Relaxed surfaces of YIr2 (Fd-3m)

Miller indices refer to the conventional cell with roughly a = 7.5 Å. A slab's termination, or an adsorbate's site, needn't be the most stable one. Unless it was free, the lattice is the bulk crystal's, which may come from another functional.

A (311) slab (32 Ir and 16 Y atoms), relaxed in RPBE:
48
Lattice="5.3896 0 0 0 17.8754 0 0 0 24.4926" pbc="T T F"
Ir 4.042 3.638 7.98
Y 1.347 7.833 8.542
Y 4.042 16.813 8.508
Ir 4.042 6.018 8.795
Ir 1.347 14.854 8.835
Ir 2.715 1.594 8.957
Ir 5.37 1.594 8.957
Y 1.347 4.346 8.992
Ir 0.063 10.628 8.997
Ir 2.631 10.628 8.997
Y 4.042 13.334 9.063
Ir 4.042 8.553 9.795
Ir 1.347 17.34 9.764
Y 4.042 3.672 10.828
Y 1.347 12.607 10.854
Ir 2.708 6.501 11.029
Ir 5.377 6.501 11.029
Ir 0.007 15.446 11.078
Ir 2.688 15.446 11.078
Ir 1.347 2.001 11.166
Ir 4.042 10.947 11.217
Y 4.042 0.434 11.415
Y 1.347 9.387 11.436
Ir 1.347 4.466 12.185
Ir 4.042 13.409 12.308
Y 4.042 8.488 13.057
Y 1.347 17.442 13.077
Ir 1.347 6.929 13.276
Ir 4.042 15.875 13.327
Ir 2.702 2.429 13.415
Ir 5.383 2.429 13.415
Ir 0.013 11.374 13.464
Ir 2.682 11.374 13.464
Y 4.042 5.269 13.639
Y 1.347 14.203 13.665
Ir 4.042 0.535 14.729
Ir 1.347 9.322 14.698
Y 1.347 4.541 15.43
Ir 2.758 7.248 15.495
Ir 5.326 7.248 15.495
Y 4.042 13.529 15.501
Ir 0.02 16.282 15.535
Ir 2.675 16.282 15.535
Ir 4.042 3.022 15.658
Ir 1.347 11.857 15.698
Y 1.347 1.063 15.984
Y 4.042 10.042 15.951
Ir 1.347 14.237 16.513

A (311) slab with N added as an adsorbate (32 Ir, 1 N and 16 Y atoms), relaxed in RPBE with the first 33 atoms held:
49
Lattice="5.3896 0 0 0 17.8754 0 0 0 24.4926" pbc="T T F"
Ir 4.042 3.638 6.73
Y 1.347 7.833 7.292
Y 4.042 16.813 7.258
Ir 4.042 6.018 7.545
Ir 1.347 14.854 7.585
Ir 2.715 1.594 7.707
Ir 5.37 1.594 7.707
Y 1.347 4.346 7.742
Ir 0.063 10.628 7.747
Ir 2.631 10.628 7.747
Y 4.042 13.334 7.813
Ir 4.042 8.553 8.545
Ir 1.347 17.34 8.514
Y 4.042 3.672 9.578
Y 1.347 12.607 9.604
Ir 2.708 6.501 9.779
Ir 5.377 6.501 9.779
Ir 0.007 15.446 9.828
Ir 2.688 15.446 9.828
Ir 1.347 2.001 9.916
Ir 4.042 10.947 9.967
Y 4.042 0.434 10.165
Y 1.347 9.387 10.186
Ir 1.347 4.466 10.935
Ir 4.042 13.409 11.058
Y 4.042 8.488 11.807
Y 1.347 17.442 11.827
Ir 1.347 6.929 12.026
Ir 4.042 15.875 12.077
Ir 2.702 2.429 12.165
Ir 5.383 2.429 12.165
Ir 0.013 11.374 12.214
Ir 2.682 11.374 12.214
Y 3.992 5.232 12.418
Y 1.346 14.198 12.425
Ir 4.073 0.445 13.45
Ir 1.359 9.334 13.43
Ir 2.741 7.259 14.243
Ir 5.297 7.287 14.225
Y 4.04 13.557 14.281
Ir 0.018 16.241 14.282
Ir 2.637 16.26 14.268
Y 1.21 4.498 14.377
Ir 1.347 11.862 14.445
Ir 3.972 2.786 14.488
Y 4.045 10.061 14.696
Y 1.336 1.14 14.839
Ir 1.341 14.209 15.32
N 2.482 3.065 15.538

A (311) slab with N added as an adsorbate (32 Ir, 1 N and 16 Y atoms), relaxed in RPBE with the first 33 atoms held:
49
Lattice="5.3896 0 0 0 17.8754 0 0 0 24.4926" pbc="T T F"
Ir 4.042 3.638 6.73
Y 1.347 7.833 7.292
Y 4.042 16.813 7.258
Ir 4.042 6.018 7.545
Ir 1.347 14.854 7.585
Ir 2.715 1.594 7.707
Ir 5.37 1.594 7.707
Y 1.347 4.346 7.742
Ir 0.063 10.628 7.747
Ir 2.631 10.628 7.747
Y 4.042 13.334 7.813
Ir 4.042 8.553 8.545
Ir 1.347 17.34 8.514
Y 4.042 3.672 9.578
Y 1.347 12.607 9.604
Ir 2.708 6.501 9.779
Ir 5.377 6.501 9.779
Ir 0.007 15.446 9.828
Ir 2.688 15.446 9.828
Ir 1.347 2.001 9.916
Ir 4.042 10.947 9.967
Y 4.042 0.434 10.165
Y 1.347 9.387 10.186
Ir 1.347 4.466 10.935
Ir 4.042 13.409 11.058
Y 4.042 8.488 11.807
Y 1.347 17.442 11.827
Ir 1.347 6.929 12.026
Ir 4.042 15.875 12.077
Ir 2.702 2.429 12.165
Ir 5.383 2.429 12.165
Ir 0.013 11.374 12.214
Ir 2.682 11.374 12.214
Y 4.042 5.299 12.428
Y 1.348 14.202 12.414
Ir 1.348 9.323 13.377
Ir 4.042 0.525 13.457
Y 1.348 4.468 14.134
Y 4.042 13.523 14.237
Ir 0.016 16.272 14.287
Ir 2.679 16.271 14.286
Ir 4.042 2.998 14.413
Ir 0.053 7.295 14.376
Ir 2.642 7.295 14.376
Ir 1.347 11.873 14.435
Y 1.347 1.013 14.755
Y 4.043 10.062 14.835
Ir 1.348 14.248 15.265
N 4.043 7.854 15.532

A (100) slab (16 Ir and 8 Y atoms), relaxed in RPBE:
24
Lattice="7.6221 0 0 0 7.6221 0 0 0 22.9221" pbc="T T F"
Y 6.669 0.953 7.899
Ir 3.929 0.238 8.733
Ir 1.788 1.667 8.733
Ir 7.384 3.693 8.733
Ir 5.955 5.834 8.733
Y 4.522 3.1 9.402
Y 1.195 6.428 9.402
Ir 1.797 3.703 10.503
Ir 3.919 5.825 10.503
Ir 5.737 0.021 10.704
Ir 7.601 1.885 10.704
Y 2.858 0.953 11.461
Y 6.669 4.764 11.461
Ir 3.79 3.832 12.219
Ir 1.926 5.696 12.219
Ir 5.608 2.014 12.419
Ir 0.108 7.514 12.419
Y 0.711 2.617 13.52
Y 5.006 6.911 13.52
Ir 3.573 2.023 14.189
Ir 5.599 4.049 14.189
Ir 0.118 5.478 14.189
Ir 2.144 7.504 14.189
Y 2.858 4.764 15.023

A (100) slab with N added as an adsorbate (16 Ir, 1 N and 8 Y atoms), relaxed in RPBE with the first 13 atoms held:
25
Lattice="7.6221 0 0 0 7.6221 0 0 0 22.9221" pbc="T T F"
Y 6.669 0.953 6.649
Ir 3.929 0.238 7.483
Ir 1.788 1.667 7.483
Ir 7.384 3.693 7.483
Ir 5.955 5.834 7.483
Y 4.522 3.1 8.152
Y 1.195 6.428 8.152
Ir 1.797 3.703 9.253
Ir 3.919 5.825 9.253
Ir 5.737 0.021 9.454
Ir 7.601 1.885 9.454
Y 2.858 0.953 10.211
Y 6.669 4.764 10.211
Ir 3.792 3.829 10.985
Ir 1.928 5.697 10.987
Ir 5.623 2.007 11.162
Ir 0.111 7.532 11.176
Y 0.714 2.677 12.243
Y 5.006 7 12.361
Ir 2.139 7.516 12.942
Ir 3.533 2.059 12.965
Ir 5.469 3.93 13.018
Ir 0.123 5.64 13.07
Y 2.814 4.834 13.82
N 6.042 5.506 13.91

A (100) slab with N added as an adsorbate (16 Ir, 1 N and 8 Y atoms), relaxed in RPBE with the first 13 atoms held:
25
Lattice="7.6221 0 0 0 7.6221 0 0 0 22.9221" pbc="T T F"
Y 6.669 0.953 6.649
Ir 3.929 0.238 7.483
Ir 1.788 1.667 7.483
Ir 7.384 3.693 7.483
Ir 5.955 5.834 7.483
Y 4.522 3.1 8.152
Y 1.195 6.428 8.152
Ir 1.797 3.703 9.253
Ir 3.919 5.825 9.253
Ir 5.737 0.021 9.454
Ir 7.601 1.885 9.454
Y 2.858 0.953 10.211
Y 6.669 4.764 10.211
Ir 3.797 3.828 10.972
Ir 1.92 5.7 10.972
Ir 5.61 1.999 11.182
Ir 0.107 7.529 11.182
Y 0.689 2.613 12.293
Y 5.028 6.915 12.293
Ir 3.522 2.034 12.966
Ir 2.195 7.494 12.966
Ir 5.461 3.863 13.102
Ir 0.255 5.665 13.102
Y 2.858 4.764 13.829
N 6.669 4.764 14.18

A (111) slab (16 Ir and 8 Y atoms), relaxed in RPBE:
24
Lattice="5.3896 0 0 0 9.3351 0 0 0 24.1013" pbc="T T F"
Ir 4.042 2.272 7.764
Y 1.347 3.64 8.252
Y 4.042 8.704 8.382
Ir 4.042 3.92 9.814
Ir 0.021 6.248 9.838
Ir 2.674 6.248 9.838
Ir 1.347 8.54 9.912
Ir 2.701 1.55 9.958
Ir 5.384 1.55 9.958
Y 1.347 3.884 11.509
Y 4.042 8.564 11.592
Ir 4.042 5.5 11.994
Ir 1.347 0.723 12.108
Y 1.347 6.994 12.509
Y 4.042 2.339 12.592
Ir 0.006 4.673 14.143
Ir 2.689 4.673 14.143
Ir 4.042 7.018 14.189
Ir 1.347 2.304 14.288
Ir 2.716 9.31 14.263
Ir 5.369 9.31 14.263
Y 1.347 6.855 15.72
Y 4.042 2.583 15.85
Ir 1.347 3.951 16.338

A (111) slab with N added as an adsorbate (16 Ir, 1 N and 8 Y atoms), relaxed in RPBE with the first 15 atoms held:
25
Lattice="5.3896 0 0 0 9.3351 0 0 0 24.1013" pbc="T T F"
Ir 4.042 2.272 6.514
Y 1.347 3.64 7.002
Y 4.042 8.704 7.132
Ir 4.042 3.92 8.564
Ir 0.021 6.248 8.588
Ir 2.674 6.248 8.588
Ir 2.701 1.55 8.708
Ir 5.384 1.55 8.708
Ir 1.347 8.54 8.662
Y 1.347 3.884 10.259
Y 4.042 8.564 10.342
Ir 4.042 5.5 10.744
Ir 1.347 0.723 10.858
Y 4.042 2.339 11.342
Y 1.347 6.994 11.259
Ir 0.003 4.682 12.885
Ir 2.694 4.681 12.887
Ir 4.041 7.014 12.935
Ir 2.737 0.012 13.012
Ir 5.346 0.012 13.013
Ir 1.346 2.243 13.139
Y 4.043 2.606 14.635
Y 1.346 7.005 14.585
Ir 1.348 4.113 15.051
N 1.344 5.36 16.292

A (111) slab with N added as an adsorbate (16 Ir, 1 N and 8 Y atoms), relaxed in RPBE with the first 15 atoms held:
25
Lattice="5.3896 0 0 0 9.3351 0 0 0 24.1013" pbc="T T F"
Ir 4.042 2.272 6.514
Y 1.347 3.64 7.002
Y 4.042 8.704 7.132
Ir 4.042 3.92 8.564
Ir 0.021 6.248 8.588
Ir 2.674 6.248 8.588
Ir 2.701 1.55 8.708
Ir 5.384 1.55 8.708
Ir 1.347 8.54 8.662
Y 1.347 3.884 10.259
Y 4.042 8.564 10.342
Ir 4.042 5.5 10.744
Ir 1.347 0.723 10.858
Y 4.042 2.339 11.342
Y 1.347 6.994 11.259
Ir 2.718 4.689 12.942
Ir 5.367 4.689 12.942
Ir 4.042 7.025 12.934
Ir 2.719 9.325 13.019
Ir 5.366 9.325 13.019
Ir 1.347 2.273 13.062
Y 1.347 6.897 14.475
Y 4.042 2.525 14.627
Ir 1.347 3.93 15.092
N 1.347 3.98 16.803

A (311) slab (16 Ir and 8 Y atoms), relaxed in RPBE with the first 12 atoms held:
24
Lattice="5.3896 0 0 -2.6948 8.9377 0 0 0 23.6308" pbc="T T F"
Y 1.347 7.719 9.948
Ir 0 1.625 10.235
Ir 2.695 1.625 10.235
Ir -1.347 6.094 10.235
Y 1.347 4.469 10.523
Ir -1.347 8.531 11.385
Y 4.042 3.656 12.246
Ir 1.347 2.031 12.534
Ir 0 6.5 12.534
Ir 2.695 6.5 12.534
Y 4.042 0.406 12.821
Ir 1.347 4.469 13.683
Y 1.346 2.898 7.696
Ir 4.043 1.059 7.998
Ir 0.069 5.663 8.061
Ir 2.625 5.663 8.06
Y -1.347 8.397 8.144
Ir 4.04 3.609 8.99
Y -1.347 8.646 14.636
Ir 2.725 2.449 14.713
Ir -0.028 2.451 14.716
Ir 1.345 6.993 14.747
Y -1.349 5.134 15.11
Ir 4.044 0.383 15.688

A (311) slab (16 Ir and 8 Y atoms), relaxed in RPBE with the first 16 atoms held:
24
Lattice="5.3896 0 0 -2.6948 8.9377 0 0 0 23.6308" pbc="T T F"
Y 1.346 2.898 6.446
Ir 4.043 1.059 6.748
Ir 0.069 5.663 6.811
Ir 2.625 5.663 6.81
Y -1.347 8.397 6.894
Ir 4.04 3.609 7.74
Y 1.347 7.719 8.698
Ir 0 1.625 8.985
Ir 2.695 1.625 8.985
Ir -1.347 6.094 8.985
Y 1.347 4.469 9.273
Ir -1.347 8.531 10.135
Y 4.042 3.656 10.996
Ir 1.347 2.031 11.284
Ir 0 6.5 11.284
Ir 2.695 6.5 11.284
Y 4.042 0.402 11.551
Ir 1.348 4.548 12.626
Y -1.348 8.672 13.382
Ir -0.034 2.474 13.46
Ir 2.731 2.474 13.459
Ir 1.346 7.038 13.513
Y -1.347 5.169 13.886
Ir 4.042 0.423 14.449

A (311) slab (16 Ir and 8 Y atoms), relaxed in RPBE with the first 13 atoms held:
24
Lattice="5.3896 0 0 -2.6948 8.9377 0 0 0 23.6308" pbc="T T F"
Ir 4.044 0.383 6.693
Y -1.349 5.134 7.271
Ir 1.345 6.993 7.633
Ir 2.725 2.449 7.668
Ir -0.028 2.451 7.665
Y -1.347 8.646 7.745
Ir 1.347 4.469 8.698
Y 4.042 0.406 9.56
Ir 1.347 2.031 9.847
Ir 0 6.5 9.847
Ir 2.695 6.5 9.847
Y 4.042 3.656 10.135
Ir -1.347 8.531 10.996
Y 1.347 4.503 11.807
Ir -0.011 1.666 12.135
Ir 2.703 1.665 12.137
Ir -1.346 6.044 12.087
Y 1.347 7.73 12.414
Ir 4.039 3.635 13.384
Y -1.347 8.421 14.205
Ir 0.067 5.705 14.29
Ir 2.628 5.706 14.29
Ir 4.045 1.076 14.37
Y 1.345 2.938 14.656

A (311) slab with CO added as an adsorbate (1 C, 16 Ir, 1 O and 8 Y atoms), relaxed in RPBE with the first 13 atoms held:
26
Lattice="5.3896 0 0 -2.6948 8.9377 0 0 0 23.6308" pbc="T T F"
Ir 4.044 0.383 6.693
Y -1.349 5.134 7.271
Ir 1.345 6.993 7.633
Ir 2.725 2.449 7.668
Ir -0.028 2.451 7.665
Y -1.347 8.646 7.745
Ir 1.347 4.469 8.698
Y 4.042 0.406 9.56
Ir 1.347 2.031 9.847
Ir 0 6.5 9.847
Ir 2.695 6.5 9.847
Y 4.042 3.656 10.135
Ir -1.347 8.531 10.996
Y 1.347 4.503 11.802
Ir -1.35 6.053 12.079
Ir 0.017 1.637 12.198
Ir 2.683 1.652 12.189
Y 1.348 7.721 12.396
Ir 4.052 3.675 13.294
Y -1.346 8.454 14.21
Ir 0.069 5.704 14.278
Ir 2.629 5.694 14.279
Ir 4.038 1.134 14.483
Y 1.355 2.946 14.676
C 4.032 0.614 16.265
O 4.031 0.308 17.405

A (311) slab with CO added as an adsorbate (1 C, 16 Ir, 1 O and 8 Y atoms), relaxed in RPBE with the first 13 atoms held:
26
Lattice="5.3896 0 0 -2.6948 8.9377 0 0 0 23.6308" pbc="T T F"
Ir 4.044 0.383 6.693
Y -1.349 5.134 7.271
Ir 1.345 6.993 7.633
Ir 2.725 2.449 7.668
Ir -0.028 2.451 7.665
Y -1.347 8.646 7.745
Ir 1.347 4.469 8.698
Y 4.042 0.406 9.56
Ir 1.347 2.031 9.847
Ir 0 6.5 9.847
Ir 2.695 6.5 9.847
Y 4.042 3.656 10.135
Ir -1.347 8.531 10.996
Y 1.346 4.47 11.828
Ir 2.705 1.697 12.126
Ir -1.349 6.045 12.074
Ir 0.061 1.559 12.317
Y 1.357 7.7 12.382
Ir 4.05 3.685 13.296
Y -1.327 8.422 14.228
Ir 0.071 5.725 14.286
Ir 2.631 5.698 14.276
Ir 3.986 1.172 14.456
Y 1.323 2.977 14.803
C 3.051 1.322 16.027
O 2.251 1.765 16.843

A (311) slab with O added as an adsorbate (64 Ir, 1 O and 32 Y atoms), relaxed in RPBE with the first 50 atoms held:
97
Lattice="10.7793 0 0 0 17.8754 0 0 0 24.4926" pbc="T T F"
Ir 4.042 3.638 6.73
Ir 9.432 3.638 6.73
Y 1.347 7.833 7.292
Y 6.737 7.833 7.292
Y 4.042 16.813 7.258
Y 9.432 16.813 7.258
Ir 4.042 6.018 7.545
Ir 9.432 6.018 7.545
Ir 1.347 14.854 7.585
Ir 6.737 14.854 7.585
Ir 2.715 1.594 7.707
Ir 5.37 1.594 7.707
Ir 8.104 1.594 7.707
Ir 10.759 1.594 7.707
Y 1.347 4.346 7.742
Y 6.737 4.346 7.742
Ir 0.063 10.628 7.747
Ir 2.631 10.628 7.747
Ir 5.453 10.628 7.747
Ir 8.021 10.628 7.747
Y 4.042 13.334 7.813
Y 9.432 13.334 7.813
Ir 4.042 8.553 8.545
Ir 9.432 8.553 8.545
Ir 1.347 17.34 8.514
Ir 6.737 17.34 8.514
Y 4.042 3.672 9.578
Y 9.432 3.672 9.578
Y 1.347 12.607 9.604
Y 6.737 12.607 9.604
Ir 2.708 6.501 9.779
Ir 5.377 6.501 9.779
Ir 8.097 6.501 9.779
Ir 10.766 6.501 9.779
Ir 0.007 15.446 9.828
Ir 2.688 15.446 9.828
Ir 5.397 15.446 9.828
Ir 8.077 15.446 9.828
Ir 1.347 2.001 9.916
Ir 6.737 2.001 9.916
Ir 4.042 10.947 9.967
Ir 9.432 10.947 9.967
Y 4.042 0.434 10.165
Y 9.432 0.434 10.165
Y 1.347 9.387 10.186
Y 6.737 9.387 10.186
Ir 1.347 4.466 10.935
Ir 6.737 4.466 10.935
Ir 4.042 13.409 11.058
Ir 9.432 13.409 11.058
Y 4.039 8.477 11.802
Y 9.426 8.485 11.8
Y 6.737 17.451 11.821
Y 1.346 17.47 11.868
Ir 1.334 6.939 12.027
Ir 6.73 6.928 12.024
Ir 2.722 2.423 12.141
Ir 8.104 2.406 12.13
Ir 4.045 15.877 12.069
Ir 9.428 15.877 12.072
Ir 0.027 2.44 12.209
Ir 0.012 11.379 12.213
Ir 2.683 11.381 12.21
Ir 5.399 11.373 12.214
Ir 8.073 11.382 12.214
Ir 5.452 2.487 12.255
Y 3.982 5.24 12.42
Y 9.447 5.257 12.409
Y 1.349 14.214 12.417
Y 6.737 14.207 12.416
Ir 4.049 0.494 13.42
Ir 6.739 9.323 13.434
Ir 9.442 0.536 13.49
Ir 1.354 9.34 13.456
Y 6.698 4.529 14.173
Ir 2.745 7.256 14.244
Ir 5.307 7.264 14.236
Ir 8.135 7.251 14.247
Ir 10.698 7.289 14.246
Y 4.041 13.546 14.258
Y 9.437 13.555 14.26
Ir 0.015 16.266 14.281
Ir 2.67 16.271 14.272
Ir 5.42 16.278 14.276
Ir 8.058 16.29 14.277
Ir 3.997 2.949 14.431
Ir 9.311 3.033 14.392
Y 1.29 4.536 14.432
Ir 1.355 11.868 14.442
Ir 6.738 11.862 14.444
Y 6.71 1.099 14.722
Y 4.059 10.056 14.697
Y 9.415 10.055 14.696
Y 1.411 1.157 14.839
Ir 1.346 14.233 15.29
Ir 6.74 14.232 15.271
O 2.19 3.009 15.636

A (311) slab with O added as an adsorbate (64 Ir, 1 O and 32 Y atoms), relaxed in RPBE with the first 50 atoms held:
97
Lattice="10.7793 0 0 0 17.8754 0 0 0 24.4926" pbc="T T F"
Ir 4.042 3.638 6.73
Ir 9.432 3.638 6.73
Y 1.347 7.833 7.292
Y 6.737 7.833 7.292
Y 4.042 16.813 7.258
Y 9.432 16.813 7.258
Ir 4.042 6.018 7.545
Ir 9.432 6.018 7.545
Ir 1.347 14.854 7.585
Ir 6.737 14.854 7.585
Ir 2.715 1.594 7.707
Ir 5.37 1.594 7.707
Ir 8.104 1.594 7.707
Ir 10.759 1.594 7.707
Y 1.347 4.346 7.742
Y 6.737 4.346 7.742
Ir 0.063 10.628 7.747
Ir 2.631 10.628 7.747
Ir 5.453 10.628 7.747
Ir 8.021 10.628 7.747
Y 4.042 13.334 7.813
Y 9.432 13.334 7.813
Ir 4.042 8.553 8.545
Ir 9.432 8.553 8.545
Ir 1.347 17.34 8.514
Ir 6.737 17.34 8.514
Y 4.042 3.672 9.578
Y 9.432 3.672 9.578
Y 1.347 12.607 9.604
Y 6.737 12.607 9.604
Ir 2.708 6.501 9.779
Ir 5.377 6.501 9.779
Ir 8.097 6.501 9.779
Ir 10.766 6.501 9.779
Ir 0.007 15.446 9.828
Ir 2.688 15.446 9.828
Ir 5.397 15.446 9.828
Ir 8.077 15.446 9.828
Ir 1.347 2.001 9.916
Ir 6.737 2.001 9.916
Ir 4.042 10.947 9.967
Ir 9.432 10.947 9.967
Y 4.042 0.434 10.165
Y 9.432 0.434 10.165
Y 1.347 9.387 10.186
Y 6.737 9.387 10.186
Ir 1.347 4.466 10.935
Ir 6.737 4.466 10.935
Ir 4.042 13.409 11.058
Ir 9.432 13.409 11.058
Y 4.044 8.48 11.801
Y 9.43 8.48 11.801
Y 6.737 17.446 11.822
Y 1.347 17.483 11.893
Ir 1.347 6.949 12.023
Ir 6.737 6.927 12.021
Ir 4.046 15.874 12.071
Ir 9.429 15.874 12.071
Ir 0.001 2.434 12.191
Ir 2.694 2.434 12.191
Ir 5.398 2.429 12.153
Ir 8.076 2.429 12.153
Ir 0.012 11.38 12.21
Ir 2.683 11.38 12.21
Ir 5.4 11.377 12.214
Ir 8.074 11.377 12.214
Y 3.983 5.248 12.422
Y 9.491 5.248 12.422
Y 1.347 14.215 12.416
Y 6.737 14.205 12.416
Ir 6.737 9.325 13.437
Ir 4.037 0.512 13.456
Ir 9.437 0.512 13.456
Ir 1.347 9.344 13.455
Y 6.737 4.536 14.161
Ir 2.755 7.278 14.247
Ir 5.32 7.261 14.237
Ir 8.154 7.261 14.237
Ir 10.719 7.278 14.247
Y 4.038 13.54 14.255
Y 9.436 13.54 14.255
Ir 0.012 16.247 14.282
Ir 2.683 16.247 14.282
Ir 5.415 16.278 14.282
Ir 8.059 16.278 14.282
Ir 4.188 3.007 14.385
Ir 9.286 3.007 14.385
Ir 1.347 11.863 14.444
Ir 6.737 11.858 14.445
Y 1.347 4.488 14.544
Y 6.737 1.088 14.733
Y 4.055 10.047 14.701
Y 9.419 10.047 14.701
Y 1.347 1.151 14.896
Ir 1.347 14.225 15.296
Ir 6.737 14.229 15.266
O 1.347 2.943 15.911

A (311) slab with O2H added as an adsorbate (1 H, 64 Ir, 2 O and 32 Y atoms), relaxed in RPBE with the first 50 atoms held:
99
Lattice="10.7793 0 0 0 17.8754 0 0 0 24.4926" pbc="T T F"
Ir 4.042 3.638 6.73
Ir 9.432 3.638 6.73
Y 1.347 7.833 7.292
Y 6.737 7.833 7.292
Y 4.042 16.813 7.258
Y 9.432 16.813 7.258
Ir 4.042 6.018 7.545
Ir 9.432 6.018 7.545
Ir 1.347 14.854 7.585
Ir 6.737 14.854 7.585
Ir 2.715 1.594 7.707
Ir 5.37 1.594 7.707
Ir 8.104 1.594 7.707
Ir 10.759 1.594 7.707
Y 1.347 4.346 7.742
Y 6.737 4.346 7.742
Ir 0.063 10.628 7.747
Ir 2.631 10.628 7.747
Ir 5.453 10.628 7.747
Ir 8.021 10.628 7.747
Y 4.042 13.334 7.813
Y 9.432 13.334 7.813
Ir 4.042 8.553 8.545
Ir 9.432 8.553 8.545
Ir 1.347 17.34 8.514
Ir 6.737 17.34 8.514
Y 4.042 3.672 9.578
Y 9.432 3.672 9.578
Y 1.347 12.607 9.604
Y 6.737 12.607 9.604
Ir 2.708 6.501 9.779
Ir 5.377 6.501 9.779
Ir 8.097 6.501 9.779
Ir 10.766 6.501 9.779
Ir 0.007 15.446 9.828
Ir 2.688 15.446 9.828
Ir 5.397 15.446 9.828
Ir 8.077 15.446 9.828
Ir 1.347 2.001 9.916
Ir 6.737 2.001 9.916
Ir 4.042 10.947 9.967
Ir 9.432 10.947 9.967
Y 4.042 0.434 10.165
Y 9.432 0.434 10.165
Y 1.347 9.387 10.186
Y 6.737 9.387 10.186
Ir 1.347 4.466 10.935
Ir 6.737 4.466 10.935
Ir 4.042 13.409 11.058
Ir 9.432 13.409 11.058
Y 9.43 8.492 11.81
Y 1.351 17.433 11.832
Y 6.734 17.437 11.832
Ir 1.356 6.939 12.014
Ir 6.732 6.938 12.017
Y 4.049 8.611 11.993
Ir 4.049 15.872 12.073
Ir 9.427 15.872 12.067
Ir 2.71 2.429 12.157
Ir 5.379 2.43 12.158
Ir 8.097 2.437 12.158
Ir 10.77 2.432 12.159
Ir 2.635 11.388 12.162
Ir 5.402 11.394 12.227
Ir 8.058 11.36 12.166
Ir 10.733 11.394 12.274
Y 4.046 5.298 12.367
Y 9.433 5.273 12.386
Y 1.39 14.183 12.441
Y 6.71 14.194 12.434
Ir 1.361 9.311 13.444
Ir 4.04 0.536 13.49
Ir 9.444 0.552 13.496
Ir 6.728 9.334 13.484
Y 1.355 4.532 14.161
Y 6.73 4.536 14.167
Ir 2.745 7.196 14.24
Ir 5.343 7.19 14.246
Ir 10.711 7.248 14.235
Ir 8.156 7.257 14.234
Y 9.473 13.497 14.213
Ir 0.017 16.288 14.273
Ir 2.7 16.265 14.282
Ir 5.406 16.267 14.289
Ir 8.074 16.29 14.28
Ir 4.045 3.018 14.404
Ir 9.431 3.022 14.408
Ir 1.338 11.823 14.442
Ir 6.848 11.856 14.426
Y 4.065 13.354 14.431
Y 6.73 1.05 14.736
Y 1.356 1.056 14.739
Y 9.458 10.066 14.702
Ir 6.797 14.247 15.259
Ir 1.294 14.309 15.27
Y 4.003 9.916 15.451
O 3.209 11.892 15.674
O 4.252 9.2 17.323
H 4.266 8.998 18.263

A (311) slab with O2H added as an adsorbate (1 H, 64 Ir, 2 O and 32 Y atoms), relaxed in RPBE with the first 50 atoms held:
99
Lattice="10.7793 0 0 0 17.8754 0 0 0 24.4926" pbc="T T F"
Ir 4.042 3.638 6.73
Ir 9.432 3.638 6.73
Y 1.347 7.833 7.292
Y 6.737 7.833 7.292
Y 4.042 16.813 7.258
Y 9.432 16.813 7.258
Ir 4.042 6.018 7.545
Ir 9.432 6.018 7.545
Ir 1.347 14.854 7.585
Ir 6.737 14.854 7.585
Ir 2.715 1.594 7.707
Ir 5.37 1.594 7.707
Ir 8.104 1.594 7.707
Ir 10.759 1.594 7.707
Y 1.347 4.346 7.742
Y 6.737 4.346 7.742
Ir 0.063 10.628 7.747
Ir 2.631 10.628 7.747
Ir 5.453 10.628 7.747
Ir 8.021 10.628 7.747
Y 4.042 13.334 7.813
Y 9.432 13.334 7.813
Ir 4.042 8.553 8.545
Ir 9.432 8.553 8.545
Ir 1.347 17.34 8.514
Ir 6.737 17.34 8.514
Y 4.042 3.672 9.578
Y 9.432 3.672 9.578
Y 1.347 12.607 9.604
Y 6.737 12.607 9.604
Ir 2.708 6.501 9.779
Ir 5.377 6.501 9.779
Ir 8.097 6.501 9.779
Ir 10.766 6.501 9.779
Ir 0.007 15.446 9.828
Ir 2.688 15.446 9.828
Ir 5.397 15.446 9.828
Ir 8.077 15.446 9.828
Ir 1.347 2.001 9.916
Ir 6.737 2.001 9.916
Ir 4.042 10.947 9.967
Ir 9.432 10.947 9.967
Y 4.042 0.434 10.165
Y 9.432 0.434 10.165
Y 1.347 9.387 10.186
Y 6.737 9.387 10.186
Ir 1.347 4.466 10.935
Ir 6.737 4.466 10.935
Ir 4.042 13.409 11.058
Ir 9.432 13.409 11.058
Y 9.436 8.489 11.81
Y 1.352 17.437 11.826
Y 6.733 17.439 11.825
Y 4.043 8.533 11.873
Ir 1.347 6.936 12.021
Ir 6.74 6.934 12.019
Ir 4.044 15.87 12.074
Ir 9.434 15.872 12.074
Ir 2.705 2.428 12.162
Ir 5.379 2.429 12.162
Ir 8.09 2.429 12.164
Ir 10.774 2.426 12.164
Ir 8.076 11.379 12.186
Ir 10.776 11.373 12.181
Ir 2.686 11.372 12.256
Ir 5.394 11.375 12.252
Y 4.043 5.277 12.38
Y 9.433 5.264 12.388
Y 1.379 14.194 12.422
Y 6.713 14.198 12.422
Ir 1.35 9.324 13.448
Ir 6.756 9.318 13.436
Ir 4.043 0.523 13.477
Ir 9.426 0.54 13.481
Y 1.351 4.535 14.175
Y 6.739 4.532 14.175
Ir 2.76 7.232 14.246
Ir 5.34 7.22 14.249
Ir 8.156 7.236 14.24
Ir 10.721 7.239 14.246
Y 9.435 13.528 14.224
Ir 0.033 16.303 14.276
Ir 2.688 16.254 14.285
Ir 5.401 16.258 14.286
Ir 8.057 16.298 14.274
Ir 4.043 3.016 14.405
Ir 9.434 3.019 14.409
Ir 1.203 11.863 14.418
Ir 6.855 11.865 14.423
Y 4.054 13.456 14.386
Y 1.356 1.061 14.734
Y 6.729 1.058 14.737
Y 9.453 10.046 14.723
Y 4.121 9.972 14.936
Ir 1.312 14.241 15.262
Ir 6.778 14.245 15.27
O 3.67 11.983 16.377
H 2.695 11.964 16.573
O 4.217 10.706 16.959
